Relaxed structures from a DFT study of the reaction CH3* + H* → CH4(g) (recombinative desorption) at the two atoms of the upper terrace's last dimer (Si-CH3 and Ge-H) on otherwise clean Si(001)-2×1 with rebonded SB steps

They can include metastable forms and reference structures, such as a clean host or a free molecule. Learned potentials proposed many of the starting structures, and made any amorphous part.

A slab (GeH64Si203), relaxed in r2SCAN+rVV10 with the first 128 atoms held:
268
Lattice="15.3748 0 0 0 30.7495 0 0 0 25" pbc="T T F"
H 1.922 0.789 6
H 5.766 0.789 6
H 9.609 0.789 6
H 13.453 0.789 6
H 1.922 3.055 6
H 5.766 3.055 6
H 9.609 3.055 6
H 13.453 3.055 6
H 1.922 4.633 6
H 5.766 4.633 6
H 9.609 4.633 6
H 13.453 4.633 6
H 1.922 6.899 6
H 5.766 6.899 6
H 9.609 6.899 6
H 13.453 6.899 6
H 1.922 8.476 6
H 5.766 8.476 6
H 9.609 8.476 6
H 13.453 8.476 6
H 1.922 10.742 6
H 5.766 10.742 6
H 9.609 10.742 6
H 13.453 10.742 6
H 1.922 12.32 6
H 5.766 12.32 6
H 9.609 12.32 6
H 13.453 12.32 6
H 1.922 14.586 6
H 5.766 14.586 6
H 9.609 14.586 6
H 13.453 14.586 6
H 1.922 16.164 6
H 5.766 16.164 6
H 9.609 16.164 6
H 13.453 16.164 6
H 1.922 18.43 6
H 5.766 18.43 6
H 9.609 18.43 6
H 13.453 18.43 6
H 1.922 20.007 6
H 5.766 20.007 6
H 9.609 20.007 6
H 13.453 20.007 6
H 1.922 22.273 6
H 5.766 22.273 6
H 9.609 22.273 6
H 13.453 22.273 6
H 1.922 23.851 6
H 5.766 23.851 6
H 9.609 23.851 6
H 13.453 23.851 6
H 1.922 26.117 6
H 5.766 26.117 6
H 9.609 26.117 6
H 13.453 26.117 6
H 1.922 27.695 6
H 5.766 27.695 6
H 9.609 27.695 6
H 13.453 27.695 6
H 1.922 29.961 6
H 5.766 29.961 6
H 9.609 29.961 6
H 13.453 29.961 6
Si 1.922 1.922 6.968
Si 5.766 1.922 6.968
Si 9.609 1.922 6.968
Si 13.453 1.922 6.968
Si 1.922 5.766 6.968
Si 5.766 5.766 6.968
Si 9.609 5.766 6.968
Si 13.453 5.766 6.968
Si 1.922 9.609 6.968
Si 5.766 9.609 6.968
Si 9.609 9.609 6.968
Si 13.453 9.609 6.968
Si 1.922 13.453 6.968
Si 5.766 13.453 6.968
Si 9.609 13.453 6.968
Si 13.453 13.453 6.968
Si 1.922 17.297 6.968
Si 5.766 17.297 6.968
Si 9.609 17.297 6.968
Si 13.453 17.297 6.968
Si 1.922 21.14 6.968
Si 5.766 21.14 6.968
Si 9.609 21.14 6.968
Si 13.453 21.14 6.968
Si 1.922 24.984 6.968
Si 5.766 24.984 6.968
Si 9.609 24.984 6.968
Si 13.453 24.984 6.968
Si 1.922 28.828 6.968
Si 5.766 28.828 6.968
Si 9.609 28.828 6.968
Si 13.453 28.828 6.968
Si 0 1.922 8.327
Si 3.844 1.922 8.327
Si 7.687 1.922 8.327
Si 11.531 1.922 8.327
Si 0 5.766 8.327
Si 3.844 5.766 8.327
Si 7.687 5.766 8.327
Si 11.531 5.766 8.327
Si 0 9.609 8.327
Si 3.844 9.609 8.327
Si 7.687 9.609 8.327
Si 11.531 9.609 8.327
Si 0 13.453 8.327
Si 3.844 13.453 8.327
Si 7.687 13.453 8.327
Si 11.531 13.453 8.327
Si 0 17.297 8.327
Si 3.844 17.297 8.327
Si 7.687 17.297 8.327
Si 11.531 17.297 8.327
Si 0 21.14 8.327
Si 3.844 21.14 8.327
Si 7.687 21.14 8.327
Si 11.531 21.14 8.327
Si 0 24.984 8.327
Si 3.844 24.984 8.327
Si 7.687 24.984 8.327
Si 11.531 24.984 8.327
Si 0 28.828 8.327
Si 3.844 28.828 8.327
Si 7.687 28.828 8.327
Si 11.531 28.828 8.327
Si 7.686 3.834 9.615
Si 15.373 3.834 9.615
Si 3.842 3.854 9.615
Si 11.529 3.854 9.615
Si 0.015 11.53 9.618
Si 3.892 11.515 9.618
Si 7.7 11.531 9.618
Si 11.579 11.516 9.62
Si 0.013 26.907 9.619
Si 3.892 26.922 9.62
Si 7.701 26.907 9.619
Si 11.579 26.922 9.62
Si 3.844 15.377 9.674
Si 7.642 15.375 9.671
Si 11.532 15.377 9.675
Si 15.327 15.375 9.671
Si 3.883 19.219 9.714
Si 7.662 19.218 9.709
Si 11.572 19.218 9.716
Si 15.351 19.219 9.707
Si 3.844 23.06 9.673
Si 7.64 23.062 9.668
Si 11.532 23.06 9.674
Si 15.328 23.062 9.669
Si 3.841 7.71 9.783
Si 7.684 7.705 9.796
Si 11.528 7.71 9.783
Si 15.373 7.705 9.795
Si 3.841 30.735 9.794
Si 7.685 30.723 9.784
Si 11.528 30.735 9.794
Si 15.373 30.723 9.784
Si 1.92 3.843 10.939
Si 5.764 3.844 10.939
Si 9.608 3.843 10.939
Si 13.451 3.843 10.939
Si 1.957 11.504 10.888
Si 9.643 11.503 10.888
Si 1.956 26.933 10.888
Si 9.643 26.928 10.888
Si 5.803 11.577 10.973
Si 13.493 11.574 10.972
Si 1.893 15.364 10.958
Si 9.582 15.366 10.96
Si 1.927 19.219 11.005
Si 9.614 19.214 11.006
Si 1.893 23.073 10.957
Si 9.579 23.07 10.955
Si 5.804 26.861 10.974
Si 13.491 26.861 10.974
Si 5.738 15.418 11.082
Si 13.424 15.417 11.087
Si 5.738 23.021 11.081
Si 13.426 23.021 11.083
Si 1.923 7.739 11.229
Si 9.608 7.74 11.229
Si 5.758 7.754 11.23
Si 13.445 7.751 11.228
Si 5.78 19.218 11.183
Si 13.472 19.221 11.184
Si 1.912 30.697 11.228
Si 5.769 30.684 11.228
Si 9.599 30.695 11.229
Si 13.456 30.684 11.228
Si 1.932 13.399 12.207
Si 9.61 13.398 12.207
Si 1.93 25.038 12.207
Si 9.617 25.033 12.208
Si 1.903 17.27 12.306
Si 9.589 17.266 12.313
Si 1.902 21.169 12.306
Si 9.591 21.167 12.302
Si 5.741 13.461 12.359
Si 13.429 13.457 12.362
Si 5.739 24.977 12.362
Si 13.428 24.977 12.363
Si 1.812 2.007 12.456
Si 5.866 2.001 12.453
Si 9.5 2.006 12.457
Si 13.553 2.001 12.453
Si 2.027 5.679 12.457
Si 5.656 5.686 12.456
Si 9.714 5.679 12.458
Si 13.343 5.684 12.455
Si 2.008 9.801 12.541
Si 9.692 9.802 12.542
Si 2.001 28.637 12.542
Si 9.687 28.632 12.543
Si 5.661 9.82 12.558
Si 13.347 9.814 12.553
Si 5.772 17.262 12.565
Si 13.459 17.266 12.567
Si 5.769 21.176 12.563
Si 13.456 21.178 12.567
Si 5.669 28.621 12.556
Si 13.355 28.62 12.556
Si 3.841 2.9 13.192
Si 11.528 2.9 13.191
Si 7.684 4.785 13.187
Si 15.371 4.785 13.187
Si 7.684 10.722 13.347
Si 15.371 10.704 13.347
Si 7.685 27.721 13.357
Si 15.373 27.724 13.354
Si 11.489 12.944 13.601
Si 3.805 12.971 13.619
Si 0.046 13.161 13.573
Si 7.728 13.182 13.583
Si 0.045 25.27 13.577
Si 7.731 25.263 13.576
Si 3.802 25.469 13.619
Si 11.489 25.461 13.62
Si 7.786 17.043 13.839
Si 0.105 17.061 13.829
Si 3.73 17.199 13.797
Si 11.42 17.25 13.799
Si 3.729 21.241 13.798
Si 11.413 21.232 13.8
Si 0.104 21.381 13.829
Si 7.79 21.37 13.824
Si 7.681 2.556 13.902
Si 15.368 2.556 13.902
Si 3.843 5.129 13.906
Si 11.53 5.129 13.907
Si 3.816 10.47 13.983
Si 11.503 10.455 13.981
Si 3.817 27.972 13.977
Si 11.504 27.968 13.978
Si 2.902 14.995 14.427
Si 2.898 23.446 14.426
Si 10.587 23.435 14.429
Ge 10.594 15.003 14.524
Si 8.549 19.207 14.549
Si 0.838 19.221 14.568
Si 3.058 19.219 14.876
Si 10.768 19.234 14.943
Si 0.674 15.012 15.037
Si 8.359 23.414 15.048
Si 8.28 15.008 15.137
Si 0.671 23.425 15.05
